Relaxed structures from a DFT study of Ti on Ga's site at the intrinsic stacking fault on (111) in GaAs (F-43m)

They can include metastable forms, forms that only their symmetry keeps from distorting, and reference structures, such as a clean host or a free molecule. Many lattices were held, and may come from another functional. Learned potentials proposed many of the starting structures, and made any amorphous part.

A periodic cell with the fault and a point defect at one site (96 As, 95 Ga and 1 Ti atoms, charge +1), relaxed in r2SCAN:
192
Lattice="12.0318 -6.9465 0 0 13.8931 0 0 0 26.2312" pbc="T T T"
As 6.017 -3.473 2.436
As 10.027 -3.473 2.435
As 0.001 0 2.435
As 4.012 0 2.435
As 8.022 0 2.436
As 2.006 3.473 2.435
As 6.017 3.473 2.434
As 10.028 3.473 2.436
As 0.001 6.946 2.436
As 4.012 6.946 2.436
As 8.022 6.946 2.436
As 2.007 10.419 2.435
Ga 8.023 -4.631 3.249
Ga 2.007 -1.158 3.247
Ga 6.017 -1.158 3.248
Ga 10.028 -1.158 3.249
Ga 0.001 2.316 3.247
Ga 4.012 2.316 3.247
Ga 8.022 2.316 3.249
Ga 2.007 5.789 3.248
Ga 6.017 5.788 3.249
Ga 10.028 5.789 3.249
Ga 0.001 9.262 3.249
Ga 4.012 9.262 3.249
As 8.021 -4.631 5.708
As 2.006 -1.158 5.707
As 6.017 -1.158 5.707
As 10.026 -1.157 5.708
As 0 2.316 5.707
As 4.011 2.316 5.707
As 8.022 2.316 5.708
As 2.006 5.789 5.707
As 6.017 5.789 5.708
As 10.026 5.788 5.708
As 0 9.261 5.708
As 4.011 9.261 5.708
Ga 10.027 -5.789 6.517
Ga 4.012 -2.315 6.518
Ga 8.022 -2.316 6.521
Ga 2.006 1.158 6.516
Ga 6.017 1.158 6.518
Ga 10.027 1.158 6.522
Ga 0.001 4.631 6.518
Ga 4.011 4.631 6.518
Ga 8.022 4.631 6.521
Ga 2.006 8.105 6.521
Ga 6.016 8.104 6.522
Ga 0 11.578 6.517
As 8.019 -2.315 8.979
As 12.024 -2.311 8.98
As 2.004 1.157 8.98
As 6.022 1.161 8.98
As 10.025 1.157 8.98
As 4.017 4.635 8.98
As 8.021 4.631 8.979
As 2.004 8.102 8.979
As 6.015 8.104 8.98
As 10.018 8.108 8.98
As -0.001 11.569 8.979
As 4.01 11.569 8.98
Ga 6.018 -3.476 9.802
Ga 10.022 -3.471 9.801
Ga 4.02 -0.006 9.774
Ga 8.024 -0.002 9.802
Ga 2.005 3.486 9.775
Ga 6.019 3.475 9.802
Ga 10.023 3.471 9.802
Ga 8.017 6.945 9.802
Ga 12.02 6.94 9.774
Ga -0.001 6.95 9.802
Ga 4.01 6.95 9.802
Ga 2.005 10.415 9.801
As 10.017 -3.469 12.271
As 4.035 -0.015 12.269
As 8.027 -0.003 12.272
As 12.03 0.007 12.272
As 2.004 3.503 12.269
As 6.023 3.478 12.272
As 10.02 3.469 12.272
As 8.014 6.943 12.272
As 12.003 6.93 12.269
As 4.011 6.953 12.272
As 2.004 10.411 12.271
As 6.02 10.415 12.272
Ga 8.014 -2.313 13.114
Ga 11.998 -2.294 13.12
Ti 2.002 1.157 13.08
Ga 6.049 1.175 13.12
Ga 10.026 1.158 13.114
Ga 8.026 4.634 13.114
Ga 12.028 4.592 13.12
Ga 4.041 4.652 13.12
Ga 2.004 8.098 13.114
Ga 6.015 8.104 13.114
Ga 9.99 8.122 13.121
Ga 4.012 11.538 13.12
As 8.021 -2.315 15.576
As 12.025 -2.309 15.578
As 2.005 1.158 15.556
As 6.024 1.159 15.578
As 10.026 1.158 15.575
As 4.016 4.638 15.578
As 8.02 4.631 15.576
As 12.028 4.623 15.578
As 2.005 8.105 15.576
As 6.015 8.105 15.575
As 10.017 8.106 15.579
As 4.012 11.569 15.578
Ga 6.022 -3.477 16.404
Ga 10.023 -3.471 16.405
Ga 4.037 -0.016 16.404
Ga 8.028 -0.004 16.405
Ga 2.005 3.505 16.404
Ga 6.019 3.475 16.404
Ga 10.019 3.469 16.405
Ga 8.014 6.942 16.405
Ga 12.004 6.931 16.405
Ga 0 6.955 16.404
Ga 4.01 6.955 16.404
Ga 2.005 10.416 16.405
As 6.016 -3.475 18.852
As 10.024 -3.472 18.853
As 0.002 0.001 18.852
As 4.009 0.001 18.852
As 8.022 0.001 18.853
As 12.03 0.001 18.852
As 2.005 3.472 18.852
As 6.018 3.474 18.853
As 10.026 3.472 18.853
As 4.012 6.947 18.853
As 8.02 6.947 18.853
As 2.005 10.418 18.853
Ga 8.021 -4.631 19.673
Ga 12.028 -4.629 19.67
Ga 6.02 -1.16 19.669
Ga 10.027 -1.157 19.673
Ga 4.014 2.318 19.67
Ga 8.022 2.316 19.673
Ga 2.005 5.794 19.669
Ga 6.016 5.789 19.673
Ga 10.023 5.787 19.67
Ga 0 9.262 19.673
Ga 4.011 9.262 19.673
Ga 2.005 12.731 19.67
As 8.021 -4.631 22.125
As 2.006 -1.158 22.122
As 6.015 -1.157 22.122
As 10.026 -1.158 22.125
As 0 2.316 22.122
As 4.011 2.315 22.122
As 8.022 2.316 22.125
As 2.005 5.787 22.122
As 6.016 5.789 22.125
As 10.028 5.79 22.122
As 0.001 9.262 22.125
As 4.011 9.261 22.125
Ga 10.027 -5.788 22.941
Ga 4.011 -2.316 22.941
Ga 8.021 -2.315 22.941
Ga 2.006 1.158 22.94
Ga 6.016 1.158 22.94
Ga 10.027 1.158 22.942
Ga 0 4.631 22.941
Ga 4.012 4.631 22.94
Ga 8.022 4.632 22.941
Ga 2.006 8.103 22.941
Ga 6.017 8.104 22.942
Ga 0.001 11.578 22.941
As 10.027 -5.789 25.395
As 4.011 -2.316 25.395
As 8.021 -2.315 25.395
As 2.006 1.158 25.394
As 6.017 1.158 25.394
As 10.027 1.158 25.396
As 0.001 4.631 25.395
As 4.011 4.631 25.394
As 8.023 4.631 25.394
As 2.006 8.103 25.395
As 6.017 8.104 25.396
As 0.001 11.578 25.395
Ga 6.017 -3.473 26.211
Ga 10.027 -3.473 26.21
Ga 0.001 0 26.21
Ga 4.012 0 26.21
Ga 8.022 0 26.211
Ga 2.006 3.473 26.21
Ga 6.017 3.473 26.209
Ga 10.028 3.473 26.211
Ga 0.001 6.946 26.211
Ga 4.012 6.946 26.211
Ga 8.022 6.947 26.211
Ga 2.006 10.419 26.209

A periodic cell with the fault and a point defect at one site (96 As, 95 Ga and 1 Ti atoms, charge +1), relaxed in r2SCAN:
192
Lattice="12.0318 -6.9465 0 0 13.8931 0 0 0 26.2312" pbc="T T T"
As 6.016 -3.473 2.433
As 10.027 -3.471 2.432
As 0 0 2.432
As 4.013 -0.001 2.432
As 8.022 0 2.432
As 2.006 3.475 2.432
As 6.016 3.473 2.433
As 10.026 3.472 2.432
As 0.001 6.947 2.433
As 4.011 6.946 2.432
As 8.02 6.946 2.432
As 2.007 10.419 2.432
Ga 8.023 -4.631 3.242
Ga 2.007 -1.158 3.239
Ga 6.018 -1.158 3.246
Ga 10.027 -1.156 3.246
Ga 0.001 2.317 3.239
Ga 4.01 2.315 3.242
Ga 8.02 2.314 3.246
Ga 2.006 5.791 3.246
Ga 6.015 5.788 3.246
Ga 10.026 5.788 3.239
Ga 0.001 9.263 3.242
Ga 4.013 9.261 3.246
As 8.015 -4.628 5.705
As 2.012 -1.162 5.703
As 6.018 -1.159 5.707
As 10.027 -1.155 5.707
As 0 2.323 5.703
As 4.017 2.319 5.705
As 8.019 2.314 5.707
As 2.005 5.791 5.707
As 6.014 5.787 5.707
As 10.02 5.785 5.703
As 0 9.255 5.705
As 4.013 9.261 5.707
Ga 10.024 -5.788 6.49
Ga 4.018 -2.32 6.522
Ga 8.025 -2.312 6.523
Ga 2.008 1.159 6.49
Ga 6.017 1.153 6.524
Ga 10.023 1.159 6.524
Ga 0 4.639 6.522
Ga 4.008 4.634 6.524
Ga 8.014 4.627 6.522
Ga 2.01 8.106 6.523
Ga 6.015 8.1 6.524
Ga 0 11.575 6.49
As 10.012 -5.781 8.977
As 4.018 -2.32 8.98
As 8.017 -2.312 8.981
As 2.018 1.165 8.978
As 6.02 1.16 8.981
As 10.026 1.153 8.981
As 0 4.639 8.98
As 4.014 4.633 8.981
As 8.013 4.626 8.98
As 2.006 8.099 8.981
As 6.012 8.106 8.981
As 0 11.562 8.978
Ti 12.03 -6.947 9.825
Ga 6.021 -3.476 9.821
Ga 10.025 -3.44 9.824
Ga 4.04 -0.016 9.825
Ga 8.021 0 9.821
Ga 2.006 3.506 9.825
Ga 6.01 3.47 9.821
Ga 9.998 3.456 9.825
Ga 4.011 6.946 9.821
Ga 7.992 6.93 9.825
Ga 0 6.952 9.82
Ga 2.034 10.402 9.824
As 6.015 -3.473 12.282
As 10.023 -3.466 12.284
As 0 -0.001 12.291
As 4.019 -0.002 12.284
As 8.021 -0.001 12.281
As 2.008 3.481 12.284
As 6.016 3.473 12.283
As 10.021 3.466 12.284
As 0 6.945 12.282
As 4.01 6.946 12.281
As 8.012 6.944 12.284
As 2.011 10.413 12.284
Ga 9.993 -5.771 13.124
Ga 4.013 -2.318 13.117
Ga 8.013 -2.312 13.116
Ga 10.026 1.148 13.116
Ga 2.037 1.176 13.124
Ga 6.022 1.162 13.116
Ga -0.001 4.633 13.117
Ga 4.017 4.634 13.116
Ga 8.018 4.629 13.118
Ga 2.004 8.095 13.116
Ga 6.008 8.108 13.116
Ga -0.001 11.539 13.124
As 10.025 -5.788 15.581
As 4.012 -2.317 15.578
As 8.021 -2.315 15.577
As 2.008 1.159 15.581
As 6.018 1.158 15.577
As 10.027 1.156 15.577
As 0 4.632 15.578
As 4.012 4.632 15.577
As 8.02 4.63 15.578
As 2.006 8.103 15.577
As 6.015 8.104 15.577
As 0.001 11.575 15.581
Ga 6.018 -3.474 16.4
Ga 10.027 -3.468 16.4
Ga 0.001 0 16.397
Ga 4.016 -0.003 16.4
Ga 8.022 0 16.4
Ga 2.006 3.479 16.4
Ga 6.015 3.472 16.4
Ga 10.023 3.47 16.4
Ga 0.001 6.948 16.4
Ga 4.011 6.946 16.4
Ga 8.017 6.944 16.4
Ga 2.011 10.417 16.4
As 6.016 -3.473 18.85
As 10.027 -3.474 18.85
As 0.001 0 18.847
As 4.011 0 18.85
As 2.006 3.473 18.85
As 6.017 3.473 18.85
As 10.027 3.473 18.85
As 0.001 6.946 18.85
As 8.022 6.947 18.85
As 2.006 10.419 18.85
As 8.022 0 18.85
As 4.011 6.946 18.85
Ga 8.021 -4.631 19.666
Ga 2.006 -1.158 19.666
Ga 6.017 -1.158 19.667
Ga 10.028 -1.157 19.667
Ga 0.001 2.316 19.666
Ga 4.012 2.316 19.666
Ga 8.021 2.315 19.667
Ga 2.006 5.789 19.667
Ga 6.017 5.788 19.667
Ga 10.027 5.789 19.666
Ga 0.001 9.261 19.666
Ga 4.012 9.262 19.667
As 8.022 -4.631 22.12
As 2.006 -1.158 22.12
As 6.017 -1.157 22.12
As 10.027 -1.158 22.12
As 0.001 2.315 22.12
As 4.011 2.315 22.12
As 8.022 2.316 22.12
As 2.006 5.789 22.12
As 6.017 5.789 22.12
As 10.027 5.789 22.12
As 0.001 9.262 22.12
As 4.011 9.262 22.12
Ga 10.028 -5.789 22.935
Ga 4.012 -2.315 22.935
Ga 8.022 -2.315 22.935
Ga 2.006 1.158 22.935
Ga 6.017 1.158 22.935
Ga 10.028 1.158 22.935
Ga 0.001 4.631 22.936
Ga 4.012 4.631 22.935
Ga 8.022 4.631 22.935
Ga 2.006 8.104 22.935
Ga 6.017 8.105 22.935
Ga 0.001 11.578 22.935
As 10.027 -5.789 25.392
As 4.011 -2.316 25.392
As 8.021 -2.315 25.392
As 2.006 1.158 25.392
As 6.016 1.158 25.391
As 10.027 1.157 25.391
As 0 4.631 25.392
As 4.011 4.631 25.391
As 8.021 4.631 25.392
As 2.006 8.104 25.391
As 6.016 8.104 25.392
As 0 11.577 25.392
Ga 6.017 -3.473 26.205
Ga 10.027 -3.473 26.204
Ga 0.001 0 26.204
Ga 4.012 0 26.204
Ga 8.022 0 26.205
Ga 2.006 3.474 26.204
Ga 6.016 3.473 26.205
Ga 10.027 3.473 26.204
Ga 0.001 6.947 26.205
Ga 4.011 6.947 26.205
Ga 8.021 6.947 26.204
Ga 2.006 10.42 26.204

A periodic cell with the fault and a point defect at one site (96 As, 95 Ga and 1 Ti atoms, charge +1), relaxed in r2SCAN:
192
Lattice="12.0318 -6.9465 0 0 13.8931 0 0 0 26.2312" pbc="T T T"
As 6.018 -3.472 2.437
As 10.029 -3.473 2.437
As 0.003 0.001 2.437
As 4.013 0.001 2.438
As 8.024 0.001 2.439
As 2.008 3.474 2.438
As 6.02 3.475 2.438
As 10.029 3.474 2.437
As 0.003 6.946 2.437
As 4.013 6.947 2.439
As 8.024 6.948 2.437
As 2.008 10.421 2.438
Ga 8.024 -4.63 3.252
Ga 2.008 -1.156 3.253
Ga 6.019 -1.157 3.254
Ga 10.03 -1.157 3.254
Ga 0.003 2.316 3.253
Ga 4.014 2.317 3.253
Ga 8.024 2.317 3.254
Ga 2.008 5.79 3.254
Ga 6.019 5.79 3.254
Ga 10.03 5.79 3.253
Ga 0.003 9.262 3.252
Ga 4.013 9.264 3.254
As 8.023 -4.629 5.709
As 2.008 -1.156 5.71
As 6.018 -1.157 5.71
As 10.029 -1.157 5.71
As 0.002 2.317 5.71
As 4.013 2.317 5.709
As 8.024 2.317 5.71
As 2.008 5.79 5.71
As 6.018 5.79 5.71
As 10.029 5.79 5.71
As 0.002 9.263 5.709
As 4.013 9.263 5.71
Ga 10.029 -5.787 6.522
Ga 4.013 -2.314 6.523
Ga 8.024 -2.314 6.524
Ga 2.008 1.159 6.522
Ga 6.018 1.159 6.524
Ga 10.029 1.159 6.523
Ga 0.003 4.632 6.523
Ga 4.013 4.632 6.524
Ga 8.024 4.633 6.524
Ga 2.008 8.106 6.523
Ga 6.019 8.106 6.523
Ga 0.003 11.579 6.522
As 10.027 -5.788 8.98
As 4.013 -2.315 8.981
As 8.022 -2.314 8.981
As 2.007 1.159 8.981
As 6.018 1.159 8.981
As 10.027 1.158 8.981
As 0.001 4.633 8.981
As 4.012 4.632 8.981
As 8.021 4.631 8.982
As 2.007 8.104 8.981
As 6.016 8.105 8.981
As 0.001 11.578 8.98
Ga 6.018 -3.473 9.8
Ga 10.028 -3.472 9.796
Ga 0.001 0.001 9.795
Ga 4.012 0.001 9.796
Ga 8.023 0.001 9.8
Ga 2.007 3.475 9.796
Ga 6.016 3.474 9.8
Ga 10.028 3.474 9.796
Ga 0.001 6.949 9.8
Ga 4.012 6.948 9.8
Ga 8.022 6.948 9.797
Ga 2.007 10.42 9.796
As 6.016 -3.474 12.272
As 10.026 -3.465 12.273
As -0.001 -0.001 12.272
As 4.017 -0.004 12.273
As 8.02 0 12.272
As 2.005 3.481 12.273
As 6.014 3.472 12.272
As 10.018 3.469 12.272
As -0.001 6.947 12.271
As 4.01 6.946 12.272
As 8.013 6.942 12.273
As 2.012 10.415 12.272
Ga 10.015 -5.783 13.069
Ga 8.017 -2.314 13.097
Ga 12.03 -2.311 13.096
Ga 2.014 1.163 13.068
Ga 6.018 1.159 13.097
Ga 10.025 1.153 13.097
Ga 4.012 4.632 13.097
Ga 8.016 4.628 13.096
Ga 2.004 8.1 13.097
Ga 6.011 8.106 13.097
Ga -0.001 11.564 13.068
Ga 4.013 11.575 13.096
As 8.013 -2.312 15.566
As 12.029 -2.309 15.565
As 10.024 1.148 15.566
As 2.035 1.174 15.564
As 6.021 1.159 15.566
As 4.014 4.634 15.566
As 8.011 4.625 15.566
As 12.029 4.593 15.562
As 2.005 8.094 15.566
As 6.007 8.106 15.566
As 9.994 8.119 15.564
As 4.015 11.572 15.565
Ti 12.029 6.943 16.348
Ga 10.021 -3.435 16.409
Ga 4.045 -0.02 16.409
Ga 8.019 -0.002 16.403
Ga 12.03 0.004 16.402
Ga 9.991 3.448 16.409
Ga 2.006 3.512 16.409
Ga 6.008 3.469 16.402
Ga 4.009 6.945 16.403
Ga 7.983 6.927 16.409
Ga 2.037 10.395 16.408
Ga 6.019 10.416 16.402
As 12.03 6.945 18.831
As 10.018 -3.47 18.855
As 4.017 0.002 18.856
As 8.019 -0.001 18.852
As 12.03 -0.003 18.851
As 2.01 3.477 18.856
As 6.014 3.472 18.852
As 10.024 3.463 18.855
As 4.009 6.945 18.852
As 8.012 6.948 18.855
As 2.004 10.409 18.855
As 6.013 10.419 18.852
Ga 12.03 -4.605 19.676
Ga 6.021 -1.163 19.678
Ga 10.025 -1.152 19.678
Ga 4.014 2.317 19.678
Ga 8.013 2.311 19.678
Ga 12.03 2.308 19.678
Ga 2.004 5.795 19.678
Ga 6.008 5.784 19.678
Ga 10.001 5.773 19.676
Ga 4.015 9.257 19.678
Ga 8.014 9.264 19.678
Ga 2.028 12.72 19.676
As 8.019 -4.631 22.127
As 2.003 -1.158 22.125
As 6.017 -1.158 22.128
As 10.025 -1.158 22.128
As 0 2.312 22.124
As 4.012 2.316 22.127
As 8.021 2.313 22.127
As 2.006 5.788 22.128
As 6.015 5.789 22.128
As 10.028 5.789 22.125
As 0 9.259 22.127
As 4.01 9.26 22.128
Ga 10.023 -5.788 22.944
Ga 4.013 -2.318 22.943
Ga 8.021 -2.316 22.948
Ga 2.008 1.159 22.944
Ga 6.016 1.157 22.948
Ga 10.026 1.157 22.948
Ga 0 4.634 22.943
Ga 4.011 4.631 22.948
Ga 8.018 4.629 22.943
Ga 2.005 8.103 22.948
Ga 6.016 8.104 22.948
Ga 0 11.573 22.944
As 10.029 -5.789 25.396
As 4.01 -2.314 25.396
As 8.022 -2.315 25.399
As 2.007 1.158 25.396
As 6.018 1.158 25.399
As 10.028 1.157 25.399
As 0.002 4.629 25.395
As 4.013 4.632 25.399
As 8.025 4.632 25.396
As 2.007 8.104 25.399
As 6.017 8.105 25.399
As 0.002 11.578 25.396
Ga 6.017 -3.472 26.215
Ga 10.028 -3.473 26.215
Ga 0.002 0 26.215
Ga 4.013 0.001 26.215
Ga 8.023 0 26.217
Ga 2.008 3.473 26.215
Ga 6.019 3.474 26.215
Ga 10.029 3.473 26.215
Ga 0.002 6.946 26.215
Ga 4.013 6.947 26.217
Ga 8.023 6.947 26.215
Ga 2.007 10.42 26.215

A periodic cell with the fault and a point defect at one site (96 As, 95 Ga and 1 Ti atoms, charge +1), relaxed in r2SCAN:
192
Lattice="12.0318 -6.9465 0 0 13.8931 0 0 0 26.2312" pbc="T T T"
Ga 4.041 -0.018 0.002
Ga 2.006 3.508 0.002
Ga 12.002 6.929 0.002
As 6.016 -3.475 2.444
As 10.025 -3.473 2.443
As 0 0 2.449
As 4.011 0 2.449
As 8.023 0 2.443
As 2.005 3.473 2.449
As 6.018 3.474 2.444
As 10.026 3.472 2.443
As -0.001 6.947 2.444
As 4.012 6.947 2.443
As 8.02 6.947 2.443
As 2.005 10.417 2.443
Ga 8.021 -4.631 3.264
Ga 12.028 -4.629 3.263
Ga 6.022 -1.161 3.263
Ga 10.027 -1.158 3.265
Ga 4.015 2.318 3.263
Ga 8.022 2.315 3.265
Ga 2.006 5.795 3.263
Ga 6.016 5.789 3.265
Ga 10.022 5.786 3.263
Ga 0 9.262 3.265
Ga 4.011 9.262 3.265
Ga 2.006 12.73 3.263
As 8.021 -4.631 5.716
As 2.006 -1.158 5.715
As 6.015 -1.157 5.715
As 10.027 -1.158 5.716
As 0.001 2.315 5.715
As 4.011 2.316 5.715
As 8.022 2.315 5.716
As 2.006 5.788 5.715
As 6.017 5.789 5.716
As 10.028 5.789 5.715
As 0.001 9.261 5.716
As 4.011 9.262 5.716
Ga 10.027 -5.788 6.532
Ga 4.011 -2.316 6.533
Ga 8.022 -2.315 6.532
Ga 2.006 1.158 6.532
Ga 6.017 1.158 6.533
Ga 10.027 1.158 6.534
Ga 0 4.631 6.533
Ga 4.012 4.631 6.533
Ga 8.022 4.631 6.532
Ga 2.006 8.104 6.533
Ga 6.017 8.105 6.534
Ga 0.001 11.577 6.532
As 10.027 -5.789 8.985
As 4.011 -2.315 8.985
As 8.022 -2.315 8.985
As 2.006 1.158 8.984
As 6.017 1.158 8.985
As 10.027 1.158 8.986
As 0.001 4.631 8.985
As 4.011 4.631 8.985
As 8.022 4.631 8.985
As 2.006 8.104 8.985
As 6.017 8.104 8.986
As 0.001 11.577 8.985
Ga 6.017 -3.473 9.806
Ga 10.027 -3.473 9.806
Ga 0.001 0 9.804
Ga 4.012 0 9.806
Ga 8.022 0 9.807
Ga 2.006 3.473 9.806
Ga 6.017 3.474 9.804
Ga 10.027 3.474 9.807
Ga 0.001 6.947 9.806
Ga 4.012 6.947 9.807
Ga 8.022 6.947 9.807
Ga 2.006 10.42 9.806
As 6.017 -3.473 12.274
As 10.026 -3.473 12.274
As 0 0 12.273
As 4.011 0 12.274
As 8.022 0 12.275
As 2.006 3.473 12.274
As 6.017 3.473 12.272
As 10.027 3.473 12.274
As 0.001 6.947 12.274
As 4.011 6.947 12.275
As 8.021 6.946 12.274
As 2.006 10.419 12.274
Ga 10.027 -5.789 13.094
Ga 4.011 -2.316 13.094
Ga 8.021 -2.316 13.096
Ga 2.005 1.157 13.094
Ga 6.016 1.158 13.094
Ga 10.027 1.157 13.096
Ga 0 4.631 13.095
Ga 4.011 4.63 13.094
Ga 8.021 4.63 13.096
Ga 2.005 8.104 13.097
Ga 6.016 8.104 13.096
Ga 0 11.577 13.094
As 10.025 -5.789 15.565
As 4.013 -2.317 15.565
As 8.022 -2.315 15.567
As 2.006 1.158 15.565
As 6.018 1.157 15.565
As 10.027 1.158 15.565
As 0.001 4.633 15.565
As 4.012 4.633 15.565
As 8.022 4.631 15.566
As 2.006 8.104 15.567
As 6.017 8.105 15.565
As -0.001 11.577 15.565
Ga 6.018 -3.474 16.382
Ga 10.029 -3.474 16.377
Ga 0 0 16.375
Ga 4.013 0 16.374
Ga 8.024 0 16.382
Ga 2.007 3.475 16.374
Ga 6.016 3.473 16.378
Ga 10.026 3.472 16.381
Ga 0.001 6.948 16.382
Ga 4.012 6.949 16.382
Ga 8.02 6.947 16.381
Ga 2.006 10.422 16.377
As 6.019 -3.475 18.841
As 10.02 -3.47 18.839
As 4.018 -0.004 18.836
As 8.024 -0.002 18.84
As 2.005 3.481 18.836
As 6.022 3.476 18.839
As 10.024 3.472 18.84
As 0.001 6.949 18.841
As 4.01 6.949 18.84
As 8.019 6.945 18.84
As 12.025 6.942 18.836
As 2.005 10.413 18.839
Ga 12.03 -4.63 19.623
Ga 4.013 2.316 19.623
Ga 2.005 12.733 19.623
Ga 6.024 -1.162 19.655
Ga 10.031 -1.155 19.657
Ga 8.022 2.311 19.657
Ga 12.028 2.317 19.657
Ga 2.006 5.797 19.655
Ga 6.013 5.792 19.657
Ga 10.02 5.784 19.655
Ga 4.016 9.264 19.657
Ga 8.021 9.257 19.657
As 8.017 -4.629 22.116
As 12.014 -4.621 22.112
As 6.024 -1.162 22.114
As 10.023 -1.154 22.116
As 4.028 2.326 22.114
As 8.026 2.317 22.116
As 2.006 5.798 22.115
As 6.019 5.792 22.116
As 10.018 5.784 22.114
As 0 9.258 22.116
As 4.012 9.257 22.115
As 2.005 12.715 22.113
Ga 8.028 -2.319 22.948
Ti 2.004 1.158 22.941
Ga 10.027 1.158 22.949
Ga 8.015 4.627 22.948
Ga 2.006 8.111 22.948
Ga 6.016 8.105 22.949
Ga 4.041 -2.333 22.953
Ga 6.047 1.14 22.955
Ga 12.001 4.613 22.954
Ga 0 4.666 22.954
Ga 4.011 4.667 22.955
Ga 9.996 8.086 22.954
As 10.02 -5.786 25.403
As 8.021 -2.315 25.399
As 12.026 -2.311 25.402
As 2.006 1.158 25.416
As 6.023 1.161 25.403
As 10.027 1.158 25.399
As 4.017 4.635 25.403
As 8.021 4.631 25.399
As 2.005 8.103 25.399
As 6.016 8.105 25.399
As -0.001 11.57 25.403
As 4.011 11.57 25.402
Ga 6.022 -3.477 26.225
Ga 10.022 -3.471 26.225
Ga 8.028 -0.003 26.225
Ga 6.021 3.476 26.227
Ga 10.021 3.47 26.224
Ga 8.015 6.943 26.225
Ga 0 6.953 26.226
Ga 4.011 6.954 26.225
Ga 2.005 10.414 26.225
